Relaxed crystal structures

Li3As (P63/mmc), relaxed in HSE06:
{"group": "P6_3/mmc", "cell": {"a": 4.338, "c": 7.751}, "sites": [["Li", "2b", 0, 0, 0.25], ["Li", "4f", "1/3", "2/3", 0.585], ["As", "2c", "1/3", "2/3", 0.25]]}

Li2MgO2 (P-3m1), relaxed in HSE06:
{"group": "P-3m1", "cell": {"a": 3.077, "c": 5.123}, "sites": [["Li", "2d", "1/3", "2/3", 0.3683], ["Mg", "1a", 0, 0, 0], ["O", "2d", "1/3", "2/3", 0.7654]]}
